Relaxed structures: R-3m RbNdS2(10-14) on Fm-3m BaF2(110)

2 cells of RbNdS2(10-14) on 3 of BaF2(110), with [1-210] along [1-10]; the film is strained by +3.7% and +2.1% in the plane and −1.0% along its normal. The learned potential PET-MAD placed the film on the substrate, for up to three pairs of terminations. DFT then relaxed up to 6 Å on each side of the interface, with the rest of the substrate held and the rest of the film rigid, and the same atoms of each slab alone.

The interface (27 Ba, 54 F, 12 Nd, 12 Rb and 24 S atoms), relaxed in r2SCAN+rVV10:
129
Lattice="4.3524 0 0 0 18.4657 0 0 0 50.4" pbc="T T F"
F 2.176 1.424 7.319
F 2.177 4.73 7.309
F 2.176 7.579 7.319
F 2.177 10.885 7.309
F 2.176 13.734 7.319
F 2.177 17.04 7.309
Ba 4.351 0 7.397
Ba 4.351 6.155 7.397
Ba 4.351 12.31 7.397
Ba 2.174 3.079 9.374
Ba 2.174 9.234 9.374
Ba 2.174 15.39 9.374
F 0 1.529 9.454
F 4.351 4.629 9.453
F 0 7.684 9.454
F 4.351 10.784 9.453
F 0 13.839 9.454
F 4.351 16.939 9.453
Ba 4.351 0.001 11.648
F 2.175 1.545 11.616
F 2.177 4.61 11.616
Ba 4.351 6.156 11.648
F 2.175 7.7 11.616
F 2.177 10.765 11.616
Ba 4.351 12.311 11.648
F 2.175 13.856 11.616
F 2.177 16.921 11.616
F 0 1.539 13.814
Ba 2.176 3.078 13.814
F 0 4.616 13.814
F 0 7.694 13.814
Ba 2.176 9.233 13.814
F 0 10.772 13.814
F 0 13.849 13.814
Ba 2.176 15.388 13.814
F 0 16.927 13.814
Ba 0 0 15.99
F 2.176 1.539 15.99
F 2.176 4.616 15.99
Ba 0 6.155 15.99
F 2.176 7.694 15.99
F 2.176 10.772 15.99
Ba 0 12.31 15.99
F 2.176 13.849 15.99
F 2.176 16.927 15.99
F 0 1.539 18.166
Ba 2.176 3.078 18.166
F 0 4.616 18.166
F 0 7.694 18.166
Ba 2.176 9.233 18.166
F 0 10.772 18.166
F 0 13.849 18.166
Ba 2.176 15.388 18.166
F 0 16.927 18.166
F 2.177 1.498 20.294
F 2.177 4.65 20.308
Ba 0.001 6.199 20.335
Ba 0.001 18.442 20.317
F 2.177 7.743 20.415
F 2.177 10.746 20.412
Ba 0.001 12.3 20.359
F 2.177 13.865 20.364
F 2.177 16.915 20.355
F 0.002 4.545 22.379
F 0.002 1.517 22.456
Ba 2.178 3.036 22.466
F 0.002 13.89 22.467
F 0.001 7.74 22.593
F 0.002 10.806 22.561
Ba 2.178 15.392 22.577
F 0.002 16.938 22.57
Ba 2.178 9.3 22.716
F 2.178 4.571 24.534
Ba 0.002 5.995 24.531
F 2.178 13.776 24.491
Ba 0.002 0.052 24.623
F 2.178 1.491 24.631
F 2.178 10.947 24.73
Ba 0.002 12.445 24.651
F 2.179 16.968 25.138
F 2.179 7.504 25.165
Rb 2.179 2.863 27.192
S 0.003 14.568 27.278
S 0.003 5.609 27.511
Nd 2.179 16.393 27.484
Nd 2.179 7.501 27.593
Rb 2.179 11.899 27.584
S 0.003 9.407 27.681
S 0.003 18.423 27.661
S 2.179 16.661 30.308
S 2.179 7.523 30.393
Nd 0.003 0.132 30.508
Rb 0.003 4.761 30.573
Nd 0.003 9.41 30.556
Rb 0.003 14.011 30.552
S 2.179 2.059 30.695
S 2.179 11.347 30.75
S 0.004 0.12 33.37
S 0.004 9.352 33.37
Nd 2.179 2.125 33.574
Rb 2.178 6.745 33.575
Nd 2.179 11.358 33.574
Rb 2.178 15.978 33.575
S 4.351 4.136 33.78
S 4.351 13.369 33.78
S 2.181 2.107 36.408
S 2.181 11.339 36.408
Nd 0.002 4.112 36.613
Rb 0.002 8.732 36.614
Nd 0.002 13.345 36.613
Rb 0.002 17.964 36.614
S 2.175 6.123 36.819
S 2.175 15.356 36.819
S 0 4.207 39.536
S 0 13.439 39.536
Rb 2.177 1.577 39.7
Nd 2.175 6.148 39.73
Rb 2.177 10.81 39.7
Nd 2.175 15.38 39.73
S 4.347 8.149 39.843
S 4.347 17.382 39.843
S 2.178 6.362 42.592
Nd 4.348 8.368 42.618
S 2.178 15.595 42.592
Nd 4.348 17.601 42.618
S 2.173 0.941 42.913
Rb 0.002 3.648 42.893
S 2.173 10.174 42.913
Rb 0.002 12.881 42.893

The strained slab of R-3m RbNdS2(10-14) alone (12 Nd, 12 Rb and 24 S atoms), relaxed in r2SCAN+rVV10:
48
Lattice="4.3524 0 0 0 18.4657 0 0 0 28.8" pbc="T T F"
Rb 2.18 2.818 6.627
Rb 2.18 12.05 6.628
S 0.003 5.593 6.667
S 0.003 14.827 6.667
S 0.004 0.112 6.986
Nd 2.179 7.371 7.005
S 0.004 9.344 6.986
Nd 2.179 16.604 7.004
S 2.18 7.565 9.712
S 2.18 16.799 9.711
Nd 0.004 0.299 9.813
Rb 0.004 4.85 9.841
Nd 0.004 9.532 9.813
Rb 0.005 14.085 9.841
S 2.18 2.203 10.011
S 2.18 11.436 10.011
S 0.005 0.267 12.675
S 0.005 9.499 12.675
Nd 2.179 2.272 12.879
Rb 2.179 6.892 12.881
Nd 2.179 11.505 12.879
Rb 2.179 16.125 12.881
S 0 4.283 13.086
S 0 13.516 13.086
S 2.181 2.253 15.714
S 2.181 11.486 15.714
Nd 0.003 4.259 15.918
Rb 0.002 8.879 15.92
Nd 0.003 13.492 15.918
Rb 0.002 18.111 15.92
S 2.176 6.27 16.125
S 2.176 15.503 16.125
S 0.001 4.354 18.841
S 0.001 13.586 18.841
Rb 2.177 1.724 19.005
Nd 2.176 6.295 19.036
Rb 2.177 10.957 19.005
Nd 2.176 15.527 19.036
S 4.348 8.296 19.148
S 4.348 17.529 19.148
S 2.178 6.509 21.897
Nd 4.348 8.515 21.924
S 2.178 15.742 21.897
Nd 4.348 17.748 21.924
S 2.173 1.088 22.218
Rb 0.003 3.795 22.199
S 2.173 10.321 22.218
Rb 0.003 13.028 22.199
